Relaxed point defects in Ag2In2SiS6 (Cc)

Each is one defect in a periodic cell, named by the atoms that it adds and removes. Nearby atoms may have rearranged, and its site needn't be the most stable one. Unless it was free, the lattice is the bulk crystal's, which may come from another functional.

One S vacancy (Ag12In12S35Si6, charge +2), loosely relaxed in r2SCAN+rVV10:
65
Lattice="4.0349 0 -11.4401 -12.1657 0 0.0041 -6.0828 10.6879 0.0021" pbc="T T T"
Ag -8.147 0.702 -11.385
S -1.887 1.747 -11.418
In -10.101 4.003 -11.358
In -3.979 7.532 -11.414
In -4.068 0.532 -11.283
Ag -1.957 4.303 -11.345
S -6.063 8.842 -10.751
S -5.985 1.939 -10.642
S 0.21 5.501 -10.643
S -9.881 9.052 -10.081
S 2.233 1.938 -9.992
S -3.806 5.483 -10.025
Ag -12.364 8.667 -9.874
Ag -6.273 5.022 -9.516
Ag -0.259 1.756 -9.443
Si -5.834 8.864 -8.592
Si -5.826 1.655 -8.539
Si -11.821 5.33 -8.537
S -3.77 8.95 -8.193
S -3.773 1.633 -8.051
S -13.083 10.648 -8.055
S -9.808 5.371 -7.958
S -6.916 7.158 -7.97
In -9.066 2.955 -7.894
S -0.885 3.747 -7.853
In -3.079 6.541 -7.912
In -9.067 9.927 -7.918
S -12.789 7.128 -7.794
S -6.689 10.582 -7.706
S -6.643 3.361 -7.566
In -12.226 9.274 -6.186
Ag -3.57 3.235 -6.137
S -10.065 1.86 -5.917
S -3.826 5.613 -5.753
S -9.879 8.929 -5.799
Ag -4.177 10.057 -5.817
In -6.078 6.681 -5.65
In 0.013 3.161 -5.563
Ag -10.002 6.402 -5.545
S -1.911 1.69 -4.939
S -7.86 5.127 -4.933
S -14.236 8.825 -4.91
S -5.852 8.789 -4.363
S -11.896 5.278 -4.277
Ag -8.306 9.092 -3.806
Ag -9.021 2.104 -3.746
Ag -2.211 5.595 -3.737
Si -1.743 1.931 -2.835
Si -7.76 5.396 -2.833
Si -13.878 9.057 -2.82
S -11.792 8.934 -2.481
S -11.848 1.929 -2.32
S -5.734 5.424 -2.262
S -8.872 0.053 -2.18
S -2.925 3.543 -2.186
S -8.959 7.054 -2.249
In -5.012 7.835 -2.23
In -11.06 4.334 -2.122
S -2.38 0.101 -1.907
S -8.639 3.709 -1.869
S -14.761 7.351 -1.888
In -4.678 0.058 -1.123
S -5.95 8.873 -0.193
Ag -12.388 7.642 -0.111
S -11.961 5.211 0.001

One S vacancy (Ag12In12S35Si6, charge -2), relaxed in r2SCAN+rVV10:
65
Lattice="4.0349 0 -11.4401 -12.1657 0 0.0041 -6.0828 10.6879 0.0021" pbc="T T T"
In -3.937 0.423 -11.376
Ag -8.122 0.603 -11.379
S -1.84 1.675 -11.352
In -4.047 7.587 -11.371
In -10.079 3.998 -11.345
Ag -2.072 4.14 -11.281
S -5.909 1.861 -10.756
S 0.16 5.393 -10.64
S -5.935 9.02 -10.649
S 2.265 1.894 -10.037
S -3.809 5.517 -9.996
S -9.884 8.984 -10.038
Ag -6.308 5.042 -9.657
Ag -12.37 8.67 -9.593
Ag -0.202 1.466 -9.488
Si -5.889 1.623 -8.652
Si -11.885 5.216 -8.526
Si -5.841 8.798 -8.547
S -13.184 10.685 -8.119
S -3.853 1.612 -8.047
S -6.937 7.083 -7.961
In -9.082 2.764 -7.851
S -0.869 3.555 -7.879
S -9.862 5.207 -7.933
In -3 6.516 -7.867
S -3.824 8.881 -7.931
In -9.201 9.883 -7.816
S -6.675 3.384 -7.728
S -12.738 6.968 -7.665
S -6.762 10.467 -7.608
Ag -3.697 3.087 -6.022
S -3.901 5.507 -5.771
S -9.876 1.885 -5.681
S -10.199 9.086 -5.749
In 0.1 3.051 -5.607
Ag -10.132 6.606 -5.6
In -6.09 6.715 -5.64
In -6.367 0.019 -5.538
Ag -4.018 10.077 -5.5
S -7.945 5.238 -4.96
S -1.872 1.67 -4.943
S -14.079 8.68 -4.948
S -11.868 5.175 -4.31
S -5.909 8.771 -4.276
Ag -2.166 5.726 -3.911
Ag -8.463 9.196 -3.912
Ag -7.649 1.772 -3.808
Si -13.852 8.976 -2.866
Si -1.752 1.811 -2.811
Si -7.804 5.38 -2.843
In -5.148 1.326 -2.481
S -11.855 1.759 -2.315
S -11.864 9.134 -2.287
S -2.741 3.605 -2.237
In -11.089 4.151 -2.183
S -5.779 5.353 -2.242
S -8.961 7.037 -2.205
In -5.014 7.767 -2.181
S -15.001 10.671 -2.24
S -8.66 3.597 -2.078
S -2.711 0.16 -1.966
S -14.769 7.282 -1.889
S -11.959 5.251 -0.128
Ag -12.13 7.805 -0.083
S -5.909 8.774 -0.096

One S vacancy (Ag12In12S35Si6, charge -1, atomic moments summing to 0.7 μB), relaxed in r2SCAN+rVV10:
65
Lattice="4.0349 0 -11.4401 -12.1657 0 0.0041 -6.0828 10.6879 0.0021" pbc="T T T"
Ag -8.163 0.573 -11.357
In -10.097 3.982 -11.358
In -4.06 7.559 -11.366
Ag -8.131 7.755 -11.409
In -3.995 0.438 -11.343
Ag -2.054 4.149 -11.296
S -5.964 1.853 -10.725
S -5.945 9.01 -10.668
S 0.163 5.4 -10.64
S 2.265 1.898 -10.014
S -3.807 5.495 -9.991
S -9.914 9.005 -10.018
Ag -0.235 1.478 -9.592
Ag -6.314 5.062 -9.644
Ag -12.406 8.673 -9.567
Si -5.86 1.666 -8.616
Si -5.832 8.825 -8.562
Si -11.869 5.224 -8.527
S -3.797 1.67 -8.113
S -7.003 0.016 -7.995
S -6.923 7.113 -7.956
S -3.804 8.925 -7.977
S -0.795 3.527 -7.882
S -9.843 5.252 -7.937
In -3.007 6.553 -7.886
In -9.071 2.825 -7.849
In -9.188 9.936 -7.823
S -6.655 3.413 -7.691
S -12.741 6.963 -7.653
S -6.752 10.509 -7.648
Ag -3.544 3.193 -6.131
S -3.871 5.574 -5.765
S -9.822 1.867 -5.686
S -10.175 9.113 -5.745
In 0.154 3.045 -5.596
Ag -10.14 6.616 -5.594
In -6.09 6.72 -5.637
Ag -4.038 10.045 -5.545
In -12.338 10.659 -5.483
S -1.85 1.683 -4.97
S -7.951 5.249 -4.966
S -14.029 8.763 -4.941
S -11.854 5.166 -4.297
S -5.905 8.787 -4.281
Ag -2.155 5.644 -3.872
Ag -8.436 9.165 -3.906
Ag -7.662 1.772 -3.837
Si -1.798 1.838 -2.842
Si -7.811 5.381 -2.849
Si -13.892 8.97 -2.841
In -5.247 0.979 -2.462
S -11.918 1.749 -2.282
S -5.788 5.366 -2.25
S -2.824 3.59 -2.24
In -11.079 4.129 -2.173
S -8.976 7.029 -2.204
In -5.04 7.781 -2.176
S -11.888 9.049 -2.238
S -15.021 10.671 -2.222
S -8.646 3.579 -2.087
S -2.785 0.17 -2.021
S -14.794 7.265 -1.914
S -11.97 5.223 -0.126
S -5.927 8.769 -0.08
S -5.904 1.672 -0.034

One Ag vacancy (Ag11In12S36Si6, charge -1), relaxed in r2SCAN+rVV10:
65
Lattice="4.0349 0 -11.4401 -12.1657 0 0.0041 -6.0828 10.6879 0.0021" pbc="T T T"
Ag -2.023 4.18 -11.357
In -3.954 7.585 -11.354
Ag -8.134 7.784 -11.356
In -4.082 0.492 -11.341
In -10.08 3.94 -11.329
S -6.013 1.857 -10.678
S 0.176 5.411 -10.673
S -5.916 8.963 -10.669
S 2.337 1.854 -10.056
S -3.814 5.466 -10.03
S -9.922 9.057 -10.037
Ag -12.459 8.669 -9.699
Ag -0.145 1.565 -9.616
Ag -6.32 5.043 -9.63
Si -5.821 1.696 -8.596
Si -11.882 5.26 -8.558
Si -5.803 8.806 -8.562
S -3.78 1.744 -8.009
S -9.852 5.294 -7.98
S -3.773 8.845 -7.979
In -9.114 2.866 -7.932
S -0.849 3.593 -7.911
In -3.006 6.438 -7.892
S -6.918 7.121 -7.932
In -9.112 10.028 -7.905
S -12.994 10.684 -7.936
S -6.693 3.408 -7.661
S -12.759 7.008 -7.71
S -6.686 10.543 -7.698
S -9.967 1.882 -5.811
S -3.884 5.424 -5.807
S -9.964 9.017 -5.805
Ag -4.039 2.912 -5.64
In 0.048 3.119 -5.606
Ag -10.138 6.511 -5.636
In -6.036 6.675 -5.631
Ag -4.057 10.065 -5.626
In -12.125 10.262 -5.64
S -1.851 1.683 -4.925
S -7.95 5.249 -4.949
S -14.022 8.817 -4.945
S -5.826 1.655 -4.292
S -11.906 5.23 -4.3
S -5.817 8.75 -4.293
Ag -8.332 2.04 -3.884
Ag -2.244 5.59 -3.882
Ag -8.318 9.179 -3.881
Si -1.698 1.866 -2.806
Si -7.814 5.424 -2.838
Si -13.894 9 -2.835
S -5.771 5.359 -2.301
S -11.853 8.954 -2.288
In -5.011 0.677 -2.151
S -11.851 1.836 -2.229
S -2.845 3.547 -2.206
In -11.133 4.219 -2.153
S -8.918 7.11 -2.208
S -15.014 10.68 -2.222
In -5.046 7.782 -2.117
S -14.774 7.27 -1.954
S -2.601 0.14 -1.935
S -8.701 3.708 -1.946
S -5.941 8.933 -0.153
S -5.909 1.666 -0.063
S -12.006 5.277 -0.089

One Si vacancy (Ag12In12S36Si5, charge -4), loosely relaxed in r2SCAN+rVV10:
65
Lattice="4.0349 0 -11.4401 -12.1657 0 0.0041 -6.0828 10.6879 0.0021" pbc="T T T"
Ag -1.944 4.248 -11.367
Ag -8.11 0.536 -11.315
In -4.014 7.586 -11.265
Ag -8.164 7.824 -11.312
In -9.983 4.002 -11.181
S -6.214 2.159 -11.065
In -4.142 0.903 -10.773
S -5.898 9.078 -10.67
S 0.254 5.456 -10.631
S -3.756 5.481 -9.99
S -9.934 9.138 -10.03
S 2.339 1.894 -9.916
Ag -6.135 4.304 -9.71
Ag -0.193 1.656 -9.485
Ag -12.453 8.958 -9.526
Si -5.785 8.84 -8.554
Si -11.767 5.286 -8.503
S -3.601 1.721 -8.398
S -6.952 7.167 -8.105
S -7.089 0.269 -7.962
S -3.733 8.841 -8.04
S -0.861 3.697 -7.872
S -9.794 5.136 -7.912
In -9.085 10.125 -7.885
In -8.482 2.446 -7.783
In -2.937 6.447 -7.844
S -12.691 7.066 -7.715
S -6.613 10.546 -7.617
S -6.531 3.837 -7.305
Ag -4.385 2.872 -6.238
In -6.17 6.253 -5.929
S -9.942 1.794 -5.783
S -3.791 5.433 -5.772
S -10.08 9.088 -5.848
In -12.254 10.409 -5.798
Ag -10.379 6.574 -5.699
In 0.095 3.087 -5.613
Ag -4.131 9.982 -5.6
S -2.073 1.903 -5.051
S -8.197 5.346 -4.853
S -14.039 8.882 -4.892
S -5.923 8.523 -4.517
S -5.846 1.68 -4.287
S -11.807 5.048 -4.106
Ag -8.335 9.139 -3.994
Ag -8.376 1.916 -3.788
Ag -2.127 5.562 -3.841
Si -1.839 1.868 -2.942
Si -7.834 5.487 -2.802
Si -13.928 9.052 -2.774
S -11.95 1.593 -2.549
S -5.771 5.39 -2.329
In -5.076 7.806 -2.315
S -11.873 8.888 -2.276
S -2.717 0.129 -2.091
In -5.179 0.627 -2.146
S -2.77 3.563 -2.088
S -8.91 7.163 -2.116
S -8.836 0.021 -1.998
S -14.835 7.281 -1.988
S -8.554 3.721 -1.904
In -11.023 3.836 -1.891
S -11.918 5.285 -0.056
S -5.881 8.762 -0.148
S -5.839 1.721 -0.048

One Si vacancy (Ag12In12S36Si5, charge -3, atomic moments summing to 0.7 μB), loosely relaxed in r2SCAN+rVV10:
65
Lattice="4.0349 0 -11.4401 -12.1657 0 0.0041 -6.0828 10.6879 0.0021" pbc="T T T"
Ag -1.902 4.211 -11.347
In -4 7.579 -11.3
Ag -8.195 7.886 -11.306
In -9.989 4.006 -11.148
S -6.221 2.18 -10.875
In -4.141 0.895 -10.739
S -5.9 9.033 -10.668
S 0.255 5.485 -10.639
S -3.737 5.469 -10.026
S -9.958 9.142 -9.996
S 2.305 1.856 -9.936
Ag -6.21 4.472 -9.742
Ag -0.231 1.578 -9.451
Ag -12.478 8.861 -9.545
Si -5.769 8.766 -8.563
Si -11.765 5.289 -8.516
S -3.523 1.722 -8.364
S -6.85 7.02 -8.111
S -9.788 5.109 -7.952
S -3.726 8.804 -8.026
S -7.032 0.161 -7.946
S -0.867 3.684 -7.924
In -2.939 6.403 -7.85
In -8.464 2.268 -7.832
In -9.119 10.101 -7.849
S -12.701 7.04 -7.688
S -6.635 10.438 -7.596
S -6.567 3.754 -7.425
Ag -4.5 2.805 -6.272
S -9.931 1.805 -5.786
S -3.824 5.361 -5.783
In -6.097 6.41 -5.815
Ag -10.189 6.543 -5.763
S -10.072 9.062 -5.808
In 0.108 3.106 -5.694
In -12.268 10.336 -5.747
Ag -4.121 10.009 -5.62
S -2.027 1.923 -5.024
S -8.069 5.253 -4.889
S -14.083 8.877 -4.841
S -5.902 8.592 -4.445
S -5.856 1.666 -4.304
S -11.847 5.151 -4.258
Ag -8.346 9.158 -3.954
Ag -8.378 1.942 -3.77
Ag -2.182 5.6 -3.847
Si -1.815 1.917 -2.918
Si -7.838 5.459 -2.81
Si -13.945 9.082 -2.726
S -11.913 1.72 -2.458
S -5.786 5.371 -2.295
In -5.067 7.781 -2.257
S -11.877 8.917 -2.272
S -8.907 7.16 -2.164
S -2.688 0.17 -2.067
In -5.157 0.649 -2.145
S -2.758 3.606 -2.078
In -11.11 4.087 -2.088
S -8.85 0.062 -1.956
S -8.663 3.738 -1.893
S -14.825 7.295 -1.942
S -11.944 5.335 -0.099
S -5.896 8.816 -0.149
Ag -12.179 0.644 -0.029
S -5.848 1.706 -0.036

One In vacancy (Ag12In11S36Si6, charge -3), loosely relaxed in r2SCAN+rVV10:
65
Lattice="4.0349 0 -11.4401 -12.1657 0 0.0041 -6.0828 10.6879 0.0021" pbc="T T T"
S -2.068 1.666 -11.422
In -3.995 7.536 -11.389
In -10.059 4.08 -11.325
Ag -8.184 8.012 -11.313
Ag -8.021 0.771 -11.226
S -5.782 1.778 -10.661
S 0.19 5.501 -10.655
S -5.883 8.97 -10.668
Ag -6.066 4.39 -10.175
S -3.699 5.44 -10.104
S 2.26 1.98 -9.995
Ag -0.26 1.486 -9.756
S -9.963 8.575 -9.748
Ag -12.425 8.806 -9.607
Si -5.784 1.69 -8.603
Si -5.792 8.792 -8.554
Si -11.888 5.275 -8.545
S -0.812 3.551 -7.967
S -6.755 7.023 -7.964
S -3.744 8.868 -8.007
In -9.146 9.976 -8.048
S -6.957 0.055 -7.871
S -3.796 1.692 -7.859
S -9.858 5.302 -7.944
In -3.074 6.434 -7.932
In -9.044 2.923 -7.849
S -6.642 3.451 -7.688
S -12.819 6.967 -7.664
S -6.708 10.52 -7.725
S -9.96 1.893 -5.778
S -3.9 5.409 -5.821
S -9.931 9.087 -5.774
In 0.038 3.112 -5.667
Ag -10.149 6.61 -5.655
Ag -4.171 2.893 -5.56
In -6.03 6.7 -5.601
Ag -3.978 10.056 -5.644
In -12.099 10.266 -5.593
S -1.882 1.731 -4.92
S -7.958 5.289 -4.944
S -13.972 8.768 -4.949
S -5.867 8.851 -4.373
S -11.877 5.205 -4.337
S -5.93 1.64 -4.207
Ag -2.214 5.595 -3.985
Ag -8.345 9.175 -3.807
Ag -8.456 1.77 -3.654
Si -1.761 1.899 -2.807
Si -7.807 5.49 -2.838
Si -13.949 8.985 -2.814
S -5.795 5.672 -2.271
S -11.9 8.999 -2.276
S -11.889 1.845 -2.245
S -2.835 3.608 -2.192
In -11.092 4.244 -2.178
S -9.029 7.113 -2.212
In -4.85 8.253 -2.161
S -15.273 10.454 -2.165
In -5.165 0.742 -1.968
S -8.66 3.733 -1.962
S -14.763 7.175 -2.015
S -2.676 0.193 -1.941
Ag -5.816 4.083 -0.191
S -11.969 5.364 -0.148
S -5.967 8.923 -0.062

One In vacancy (Ag12In11S36Si6, charge -2, atomic moments summing to 0.7 μB), relaxed in r2SCAN+rVV10:
65
Lattice="4.0349 0 -11.4401 -12.1657 0 0.0041 -6.0828 10.6879 0.0021" pbc="T T T"
S -2.05 1.696 -11.409
In -10.079 4.059 -11.359
In -4.025 7.56 -11.398
Ag -8.253 7.859 -11.327
Ag -7.988 0.726 -11.213
S 0.204 5.516 -10.659
S -5.94 8.956 -10.67
S -5.804 1.84 -10.638
Ag -6.119 4.393 -10.117
S -3.74 5.451 -10.105
S 2.287 1.98 -10.008
S -9.963 8.984 -10.006
Ag -0.236 1.486 -9.754
Ag -12.375 8.647 -9.588
Si -5.767 1.673 -8.562
Si -11.874 5.266 -8.551
Si -5.795 8.79 -8.556
S -0.793 3.545 -7.976
S -9.839 5.334 -7.976
S -6.808 7.052 -7.952
S -3.747 8.858 -8.014
In -9.109 10.014 -8
S -6.919 0.024 -7.88
S -3.775 1.724 -7.863
In -9.052 2.935 -7.855
In -3.076 6.429 -7.933
S -6.634 3.449 -7.689
S -12.81 6.958 -7.664
S -6.678 10.535 -7.721
S -9.941 1.902 -5.779
S -3.911 5.401 -5.834
S -9.923 9.039 -5.817
In 0.044 3.097 -5.666
Ag -10.118 6.553 -5.633
In -6.033 6.707 -5.603
Ag -3.963 10.065 -5.645
In -12.086 10.237 -5.58
Ag -4.172 2.886 -5.546
S -1.874 1.719 -4.922
S -7.933 5.264 -4.939
S -13.969 8.758 -4.941
S -11.904 5.213 -4.358
S -5.856 8.851 -4.371
S -5.92 1.618 -4.208
Ag -2.246 5.593 -3.978
Ag -8.339 9.175 -3.83
Ag -8.438 1.758 -3.632
Si -1.761 1.892 -2.808
Si -7.799 5.485 -2.833
Si -13.959 8.988 -2.806
S -11.909 9.002 -2.251
S -11.894 1.867 -2.222
S -2.863 3.593 -2.207
In -11.082 4.261 -2.223
S -5.793 5.661 -2.245
S -9.028 7.114 -2.228
In -4.867 8.222 -2.157
S -15.287 10.455 -2.159
In -5.154 0.749 -1.955
S -8.665 3.731 -1.959
S -14.762 7.173 -2.003
S -2.67 0.18 -1.947
Ag -5.897 4.138 -0.074
S -11.96 5.339 -0.146
S -5.961 8.905 -0.031

One interstitial S atom (Ag12In12S37Si6, charge -2), loosely relaxed in r2SCAN+rVV10:
67
Lattice="4.0349 0 -11.4401 -12.1657 0 0.0041 -6.0828 10.6879 0.0021" pbc="T T T"
Ag -1.963 4.197 -11.37
S -1.957 8.914 -11.435
In -3.929 0.233 -11.333
Ag -8.26 0.773 -11.264
In -4.033 7.557 -11.298
Ag -7.848 7.297 -10.955
S 0.183 5.463 -10.655
S -5.832 1.606 -10.625
S -5.976 8.931 -10.591
S -7.708 3.937 -10.521
S 1.93 1.842 -10.121
S -3.737 5.478 -9.966
S -9.778 8.829 -9.998
Ag -12.321 8.558 -9.69
Ag -0.438 1.504 -9.528
Ag -6.169 5.315 -9.26
Si -5.701 1.585 -8.51
Si -11.864 5.238 -8.546
Si -5.774 8.816 -8.478
In -8.886 2.944 -8.321
S -3.655 1.6 -7.993
S -3.738 8.835 -7.961
S -0.913 3.61 -7.937
S -9.86 5.276 -7.922
In -9.088 9.871 -7.858
S -12.906 10.574 -7.929
In -2.945 6.432 -7.814
S -6.929 7.181 -7.761
S -12.713 6.988 -7.658
S -6.687 10.517 -7.604
S -6.508 3.228 -7.436
S -9.817 1.865 -6.082
S -10.024 8.933 -5.772
Ag -3.99 2.942 -5.671
In 0.169 2.96 -5.749
S -3.812 5.471 -5.703
Ag -10.21 6.443 -5.583
Ag -4 10.125 -5.6
In -12.135 10.264 -5.586
In -5.973 6.671 -5.481
S -1.827 1.636 -4.966
S -7.938 5.283 -4.903
S -14.017 8.811 -4.928
S -11.81 4.954 -4.393
S -5.899 8.891 -4.359
S -5.825 1.689 -4.31
Ag -8.389 2.102 -4.022
Ag -8.396 9.136 -3.899
Ag -2.086 5.416 -3.769
Si -1.766 1.83 -2.85
Si -7.859 5.451 -2.789
Si -13.958 9.043 -2.82
S -8.948 0.071 -2.216
In -5.045 0.723 -2.172
S -11.903 1.774 -2.248
S -2.993 3.435 -2.229
S -5.824 5.536 -2.236
S -8.984 7.123 -2.151
In -5.191 8.04 -2.153
S -11.956 9.045 -2.166
S -2.65 0.086 -1.983
S -15.029 7.377 -2.043
S -8.69 3.687 -1.933
In -11.139 4.19 -1.948
S -12.668 5.936 -1.345
S -5.958 1.694 -0.096
In -14.025 4.15 -0.005

One interstitial S atom (Ag12In12S37Si6, charge -1, atomic moments summing to 0.7 μB), loosely relaxed in r2SCAN+rVV10:
67
Lattice="4.0349 0 -11.4401 -12.1657 0 0.0041 -6.0828 10.6879 0.0021" pbc="T T T"
Ag -8.181 0.713 -11.362
In -9.975 4.047 -11.372
Ag -1.982 4.209 -11.374
In -3.924 0.289 -11.341
In -4.023 7.53 -11.31
Ag -7.902 7.521 -11.002
S -7.469 4.065 -10.891
S 0.203 5.41 -10.661
S -5.856 1.64 -10.636
S -5.919 8.975 -10.608
S 2.131 1.835 -10.036
S -3.732 5.469 -9.956
S -9.828 8.905 -9.977
Ag -0.313 1.503 -9.585
Ag -12.356 8.578 -9.647
Ag -6.177 5.278 -9.235
Si -11.853 5.208 -8.556
Si -5.761 1.583 -8.527
Si -5.776 8.827 -8.494
S -3.723 1.668 -7.98
In -9.056 2.801 -7.979
S -9.818 5.217 -7.991
S -3.742 8.842 -7.957
S -0.865 3.562 -7.939
In -9.093 9.95 -7.85
S -12.965 10.587 -7.914
In -2.937 6.444 -7.821
S -6.943 7.188 -7.81
S -12.689 6.956 -7.652
S -6.68 10.54 -7.626
S -6.639 3.257 -7.544
S -9.935 1.821 -5.855
S -10.009 8.931 -5.794
Ag -4.031 2.981 -5.666
In 0.051 2.997 -5.665
S -3.832 5.476 -5.723
Ag -10.178 6.42 -5.643
Ag -4.026 10.029 -5.592
In -12.119 10.245 -5.588
In -5.998 6.675 -5.527
S -1.906 1.634 -4.96
S -7.939 5.267 -4.922
S -14.01 8.804 -4.929
S -11.867 5.051 -4.374
S -5.927 8.861 -4.351
S -5.819 1.684 -4.326
Ag -8.329 2.066 -3.922
Ag -8.424 9.121 -3.88
Ag -2.153 5.482 -3.735
Si -1.768 1.813 -2.845
Si -7.836 5.437 -2.808
Si -13.936 9.049 -2.825
S -11.89 1.777 -2.324
S -5.798 5.498 -2.263
S -8.955 0.051 -2.201
In -5.023 0.738 -2.179
S -2.96 3.426 -2.182
S -8.98 7.097 -2.16
In -5.175 7.982 -2.174
S -11.926 9.051 -2.202
S -2.637 0.08 -1.954
In -11.123 4.216 -2.035
S -14.983 7.376 -2.027
S -8.671 3.69 -1.942
S -12.733 5.927 -1.188
S -5.92 1.702 -0.086
S -5.966 8.865 -0.016

One interstitial Ag atom (Ag13In12S36Si6, charge +1), loosely relaxed in r2SCAN+rVV10:
67
Lattice="4.0349 0 -11.4401 -12.1657 0 0.0041 -6.0828 10.6879 0.0021" pbc="T T T"
Ag -8.077 7.719 -11.366
In -4.011 7.687 -11.371
In -3.976 0.277 -11.349
In -10.11 4.017 -11.34
Ag -1.942 4.185 -11.309
Ag -4.747 3.686 -11.148
S 0.177 5.487 -10.668
S -5.945 9.053 -10.659
S -5.987 1.622 -10.631
S 2.241 1.921 -10.031
S -3.744 5.621 -9.985
S -9.864 8.935 -9.969
Ag -0.251 1.552 -9.602
Ag -12.386 8.663 -9.575
Ag -6.372 5.27 -9.468
Si -11.872 5.266 -8.555
Si -5.794 8.868 -8.551
Si -5.807 1.632 -8.498
S -3.759 1.704 -8.017
S -0.876 3.605 -7.962
S -9.827 5.287 -8.022
S -3.752 8.88 -8.007
In -9.089 2.878 -7.894
S -6.964 7.222 -7.897
In -9.066 9.983 -7.856
S -13.032 10.668 -7.865
In -2.962 6.502 -7.762
S -6.664 3.406 -7.696
S -12.711 6.997 -7.634
S -6.663 10.586 -7.647
S -10.01 1.874 -5.84
S -3.928 5.432 -5.779
S -9.955 8.984 -5.779
Ag -4.067 2.922 -5.674
In 0.003 3.113 -5.665
Ag -10.135 6.478 -5.667
In -6.041 6.74 -5.618
Ag -4.036 10.057 -5.638
In -12.108 10.205 -5.585
S -1.897 1.687 -4.959
S -7.935 5.29 -4.98
S -14.036 8.784 -4.936
S -11.98 5.249 -4.389
S -5.824 1.644 -4.309
S -5.817 8.81 -4.275
Ag -8.321 1.883 -3.984
Ag -2.292 5.598 -3.86
Ag -8.32 9.176 -3.873
Si -1.75 1.876 -2.854
Si -7.822 5.489 -2.88
Si -13.903 8.975 -2.831
S -11.868 1.848 -2.318
In -11.23 4.286 -2.258
S -11.867 8.962 -2.264
In -5.031 0.686 -2.166
S -2.868 3.554 -2.206
S -8.785 3.695 -2.199
S -5.817 5.4 -2.242
S -8.969 7.123 -2.194
In -5.011 7.801 -2.155
S -15.032 10.656 -2.202
S -2.616 0.152 -1.946
S -14.766 7.258 -1.915
S -5.942 1.676 -0.076
S -11.96 5.222 -0.086
S -5.865 8.844 -0.077
Ag -12.336 0.629 -0.03

One interstitial Si atom (Ag12In12S36Si7, charge +4), loosely relaxed in r2SCAN+rVV10:
67
Lattice="4.0349 0 -11.4401 -12.1657 0 0.0041 -6.0828 10.6879 0.0021" pbc="T T T"
Ag -1.769 4.374 -11.365
In -4.059 7.592 -11.426
In -3.956 0.472 -11.33
In -10.024 3.921 -11.333
Ag -8.129 7.791 -11.343
S -5.907 1.882 -10.725
S -5.941 9.045 -10.723
S 0.426 5.524 -10.543
S 2.234 1.755 -10.119
S -3.782 5.471 -10.149
S -9.887 9.059 -10.011
Ag -12.334 8.593 -9.774
Ag -0.272 1.412 -9.706
Ag -6.268 5.158 -9.713
Si -5.701 1.789 -8.629
Si -5.802 8.883 -8.622
Si -11.864 5.261 -8.452
S -3.743 8.911 -8.099
S -3.707 1.715 -8.013
In -8.715 2.139 -8.045
S -0.868 3.57 -8.026
In -3.053 6.462 -8.03
S -6.969 7.199 -8.033
S -6.942 0.144 -7.93
S -6.672 3.498 -7.792
In -9.073 9.958 -7.85
S -9.799 5.253 -7.704
S -12.795 7.041 -7.75
S -6.659 10.579 -7.658
S -4.003 5.443 -5.978
In -0.21 2.836 -5.778
In -6.045 6.857 -5.783
S -10.095 8.999 -5.795
S -9.819 2.319 -5.738
Ag -4.106 2.956 -5.715
Si -9.711 4.531 -5.703
Ag -4.038 9.319 -5.66
In -12.026 10.533 -5.605
Ag -11.951 7.185 -5.28
S -2.043 1.549 -4.926
S -7.789 5.063 -4.915
S -13.876 8.953 -4.919
S -11.433 4.945 -4.468
S -5.978 8.795 -4.253
S -5.822 1.842 -4.203
Ag -2.75 5.618 -3.9
Ag -8.524 9.16 -3.855
Ag -8.298 1.766 -3.643
Si -1.734 1.824 -2.828
Si -13.849 9.004 -2.788
Si -7.808 5.372 -2.713
S -11.812 1.744 -2.464
S -5.736 5.381 -2.368
S -9.007 7.027 -2.276
S -2.745 3.573 -2.226
In -4.988 7.823 -2.169
S -11.823 9.008 -2.236
In -4.987 0.735 -2.119
S -15.105 10.565 -2.119
In -10.989 4.04 -1.951
S -14.726 7.22 -2.007
S -2.588 0.129 -1.889
S -8.577 3.608 -1.861
S -5.912 1.815 -0.11
S -11.99 5.285 -0.125
S -5.921 8.807 -0.121
Ag -12.058 0.622 -0.048

One interstitial Si atom (Ag12In12S36Si7, charge +3, atomic moments summing to 0.6 μB), loosely relaxed in r2SCAN+rVV10:
67
Lattice="4.0349 0 -11.4401 -12.1657 0 0.0041 -6.0828 10.6879 0.0021" pbc="T T T"
In -10.003 3.957 -11.35
In -4.047 7.574 -11.41
Ag -8.098 7.781 -11.379
In -3.951 0.482 -11.307
Ag -1.761 4.378 -11.318
S -5.924 1.859 -10.735
S -5.922 9.043 -10.738
S 0.436 5.529 -10.517
S 2.21 1.761 -10.31
S -3.817 5.44 -10.141
S -9.829 9.051 -10.029
Ag -12.295 8.59 -9.776
Ag -0.211 1.448 -9.694
Ag -6.298 4.999 -9.612
Si -5.737 1.75 -8.631
Si -5.795 8.875 -8.638
Si -11.839 5.25 -8.421
S -3.7 1.775 -8.084
S -6.938 7.175 -8.052
S -3.727 8.899 -8.13
In -8.889 1.643 -8.003
S -0.828 3.556 -7.978
In -3.061 6.44 -8.04
S -12.793 10.622 -7.986
In -9.078 10.02 -7.87
S -6.852 3.314 -7.768
S -12.815 7.023 -7.754
S -6.643 10.574 -7.674
S -9.803 5.28 -7.65
S -4.011 5.457 -5.976
Ag -4.191 2.974 -5.809
In -6.068 6.854 -5.78
S -10.035 8.984 -5.817
In -0.174 2.855 -5.706
Si -9.734 4.556 -5.652
Ag -4.057 9.356 -5.705
In -11.962 10.526 -5.614
S -9.868 2.41 -5.505
Ag -12.034 7.271 -5.309
S -2.077 1.616 -4.949
S -7.782 5.074 -4.891
S -13.901 9.039 -4.925
S -11.464 5.082 -4.443
S -5.948 8.797 -4.257
S -5.828 1.844 -4.218
Ag -2.713 5.646 -3.929
Ag -8.482 9.185 -3.891
Ag -8.264 1.812 -3.549
Si -1.764 1.864 -2.85
Si -13.859 9.037 -2.793
Si -7.798 5.394 -2.7
S -11.846 1.786 -2.459
S -2.759 3.622 -2.254
S -5.728 5.372 -2.34
S -8.966 7.075 -2.278
S -11.829 9.033 -2.259
In -4.979 7.804 -2.171
In -4.992 0.761 -2.118
S -15.116 10.581 -2.098
In -11.014 4.091 -2.008
S -14.708 7.235 -2.022
S -2.602 0.142 -1.944
S -8.598 3.672 -1.799
Ag -12.068 0.602 -0.08
S -5.906 1.816 -0.096
S -11.949 5.292 -0.113
S -5.903 8.786 -0.12
